Relaxed structures: Cmc21 K2S3(010) on P63mc CdSe(11-20)

1 cell of K2S3(010) on 1 of CdSe(11-20), with [100] along [0001]; the film is strained by +2.1% and −3.1% in the plane and +1.0% along its normal. The learned potential PET-MAD placed the film on the substrate, for up to three pairs of terminations. DFT then relaxed up to 6 Å on each side of the interface, with the rest of the substrate held and the rest of the film rigid, and the same atoms of each slab alone.

The interface (22 Cd, 16 K, 24 S and 22 Se atoms), relaxed in r2SCAN+rVV10:
84
Lattice="7.0487 0 0 0 7.4971 0 0 0 56" pbc="T T F"
Se 0.739 2.359 6.871
Se 4.264 5.131 6.871
Cd 3.142 2.926 7.567
Cd 6.669 4.565 7.566
Cd 7.027 1.241 9.112
Cd 3.5 6.252 9.112
Se 4.348 1.275 9.207
Se 0.823 6.218 9.206
Se 0.837 2.482 11.32
Se 4.361 5.013 11.321
Cd 3.493 2.511 11.386
Cd 7.017 4.984 11.387
Se 4.394 1.25 13.507
Cd 7.047 1.25 13.507
Se 0.87 6.248 13.507
Cd 3.523 6.248 13.507
Se 0.87 2.499 15.671
Cd 3.523 2.499 15.671
Se 4.394 4.998 15.671
Cd 7.047 4.998 15.671
Se 4.394 1.25 17.835
Cd 7.047 1.25 17.835
Se 0.87 6.248 17.835
Cd 3.523 6.248 17.835
Se 0.87 2.499 20
Cd 3.523 2.499 20
Se 4.394 4.998 20
Cd 7.047 4.998 20
Se 4.394 1.25 22.164
Cd 7.047 1.25 22.164
Se 0.87 6.248 22.164
Cd 3.523 6.248 22.164
Cd 3.488 2.532 24.249
Se 0.842 2.55 24.317
Se 4.363 5.017 24.334
Cd 7.019 5.06 24.363
Se 4.391 1.19 26.359
Cd 0.003 1.351 26.531
Cd 3.425 6.221 26.52
Se 0.778 6.309 26.54
Cd 3.175 2.916 27.814
Se 0.78 2.557 28.721
Se 4.223 5.061 28.714
Cd 6.868 5.078 28.724
S 0.251 6.192 31.016
K 5.734 1.615 31.079
K 2.486 3.992 31.207
S 4.13 6.585 32.085
S 5.772 5.325 32.172
S 2.176 1.509 33.156
S 0.457 2.65 33.517
S 3.812 2.696 33.689
K 1.912 5.627 34.085
K 5.579 0.215 34.554
K 5.59 3.909 35.978
K 2.044 1.822 36.206
S 0.393 6.445 36.761
S 3.694 6.458 36.769
S 2.047 5.259 37.214
S 5.573 1.508 38.12
S 0.169 2.706 38.571
S 3.92 2.694 38.572
K 5.568 5.572 39.132
K 2.044 0.143 39.387
K 2.046 3.891 40.931
K 5.569 1.822 41.19
S 3.917 6.445 41.746
S 0.17 6.458 41.753
S 5.571 5.259 42.198
S 2.049 1.508 43.104
S 0.395 2.694 43.556
S 3.694 2.706 43.555
K 2.044 5.572 44.116
K 5.569 0.143 44.371
K 5.571 3.829 45.92
K 2.047 1.867 46.142
S 0.364 6.445 46.763
S 3.715 6.447 46.763
S 2.039 5.264 47.202
S 5.565 1.526 48.162
S 0.187 2.708 48.566
S 3.896 2.707 48.569
K 5.568 5.326 49.046
K 2.043 0.299 49.146

The strained slab of Cmc21 K2S3(010) alone (16 K and 24 S atoms), relaxed in r2SCAN+rVV10:
40
Lattice="7.0487 0 0 0 7.4971 0 0 0 32" pbc="T T F"
K 2.038 4.051 7.021
K 5.565 1.592 7.106
S 0.187 6.473 7.59
S 3.896 6.471 7.584
S 5.566 5.275 7.985
S 2.039 1.51 8.98
S 0.367 2.706 9.408
S 3.715 2.704 9.406
K 2.047 5.62 10.001
K 5.57 0.076 10.211
K 5.565 3.887 11.797
K 2.045 1.83 12.045
S 0.394 6.452 12.601
S 3.695 6.466 12.608
S 2.048 5.266 13.054
S 5.574 1.516 13.959
S 0.17 2.713 14.41
S 3.92 2.702 14.411
K 5.569 5.579 14.971
K 2.045 0.15 15.226
K 2.046 3.899 16.77
K 5.569 1.83 17.029
S 0.17 6.466 17.592
S 3.918 6.452 17.585
S 5.572 5.266 18.038
S 2.049 1.516 18.944
S 0.396 2.702 19.396
S 3.694 2.713 19.394
K 2.044 5.579 19.955
K 5.569 0.15 20.21
K 5.572 3.836 21.759
K 2.048 1.875 21.982
S 0.365 6.452 22.602
S 3.715 6.454 22.603
S 2.04 5.272 23.041
S 5.566 1.533 24.002
S 0.187 2.716 24.405
S 3.896 2.715 24.408
K 5.568 5.334 24.885
K 2.043 0.306 24.985

The interface (22 Cd, 16 K, 24 S and 22 Se atoms), relaxed in r2SCAN+rVV10:
84
Lattice="7.0487 0 0 0 7.4971 0 0 0 56" pbc="T T F"
Se 0.739 2.359 6.727
Se 4.264 5.131 6.728
Cd 3.142 2.926 7.424
Cd 6.669 4.565 7.422
Cd 7.027 1.241 8.969
Cd 3.5 6.252 8.968
Se 4.348 1.275 9.063
Se 0.823 6.218 9.062
Se 0.837 2.482 11.177
Cd 3.493 2.511 11.243
Se 4.361 5.013 11.177
Cd 7.017 4.984 11.244
Se 4.394 1.25 13.364
Cd 7.047 1.25 13.364
Se 0.87 6.248 13.364
Cd 3.523 6.248 13.364
Se 0.87 2.499 15.528
Cd 3.523 2.499 15.528
Se 4.394 4.998 15.528
Cd 7.047 4.998 15.528
Se 4.394 1.25 17.692
Cd 7.047 1.25 17.692
Se 0.87 6.248 17.692
Cd 3.523 6.248 17.692
Se 0.87 2.499 19.856
Cd 3.523 2.499 19.856
Se 4.394 4.998 19.856
Cd 7.047 4.998 19.856
Se 4.394 1.25 22.02
Cd 7.047 1.25 22.02
Se 0.87 6.248 22.02
Cd 3.523 6.248 22.02
Cd 7.015 4.987 24.122
Cd 3.482 2.431 24.21
Se 0.834 2.502 24.199
Se 4.369 4.928 24.168
Se 0.87 6.415 26.186
Se 4.357 1.087 26.314
Cd 3.493 6.064 26.395
Cd 6.982 1.393 26.463
Cd 6.711 4.8 27.747
Cd 3.404 2.27 28.452
Se 0.783 2.653 28.58
Se 4.254 4.795 28.558
S 5.885 7.288 30.229
S 4.111 0.898 30.594
S 0.478 0.554 31.214
K 5.957 3.4 31.175
K 2.477 5.675 31.217
K 2.304 1.847 33.219
K 5.707 7.154 33.398
S 0.427 4.427 33.82
S 4.116 4.399 33.809
S 5.807 3.247 34.276
S 2.256 6.945 35.275
S 0.605 0.643 35.723
S 3.904 0.654 35.722
K 2.254 3.52 36.283
K 5.779 5.588 36.538
K 5.78 1.839 38.082
K 2.254 7.268 38.341
S 0.603 4.393 38.897
S 3.904 4.407 38.904
S 2.257 3.207 39.35
S 5.783 6.954 40.256
S 4.13 0.643 40.707
S 0.379 0.654 40.706
K 5.778 3.52 41.267
K 2.255 5.588 41.522
K 2.256 1.839 43.067
K 5.779 7.268 43.326
S 0.38 4.407 43.888
S 4.127 4.393 43.881
S 5.781 3.207 44.339
S 2.255 6.995 45.312
S 0.584 0.665 45.772
S 3.924 0.666 45.777
K 2.255 3.529 46.238
K 5.781 5.61 46.376
K 5.779 2.15 47.877
K 2.252 7.127 48.443
S 3.956 4.508 48.747
S 0.549 4.495 48.768
S 2.26 3.443 49.291

The strained slab of Cmc21 K2S3(010) alone (16 K and 24 S atoms), relaxed in r2SCAN+rVV10:
40
Lattice="7.0487 0 0 0 7.4971 0 0 0 32" pbc="T T F"
S 5.781 7.246 6.48
S 0.442 0.766 7.111
S 4.067 0.765 7.106
K 5.779 3.378 7.328
K 2.256 5.877 7.843
K 2.256 1.86 9.406
K 5.779 7.259 9.543
S 0.403 4.426 10.033
S 4.11 4.427 10.034
S 5.781 3.256 10.486
S 2.26 6.958 11.474
S 0.607 0.652 11.92
S 3.905 0.664 11.918
K 2.255 3.53 12.479
K 5.78 5.598 12.735
K 5.782 1.849 14.279
K 2.256 7.277 14.538
S 0.604 4.403 15.093
S 3.905 4.417 15.101
S 2.258 3.217 15.546
S 5.784 6.964 16.452
S 0.381 0.664 16.902
S 4.131 0.652 16.904
K 5.779 3.53 17.463
K 2.256 5.598 17.719
K 2.257 1.849 19.263
K 5.78 7.277 19.522
S 0.381 4.417 20.085
S 4.129 4.403 20.077
S 5.782 3.217 20.535
S 2.256 7.005 21.509
S 0.585 0.675 21.969
S 3.925 0.676 21.973
K 2.256 3.539 22.434
K 5.782 5.62 22.572
K 5.78 2.16 24.073
K 2.254 7.137 24.639
S 3.958 4.518 24.943
S 0.551 4.505 24.964
S 2.261 3.453 25.487
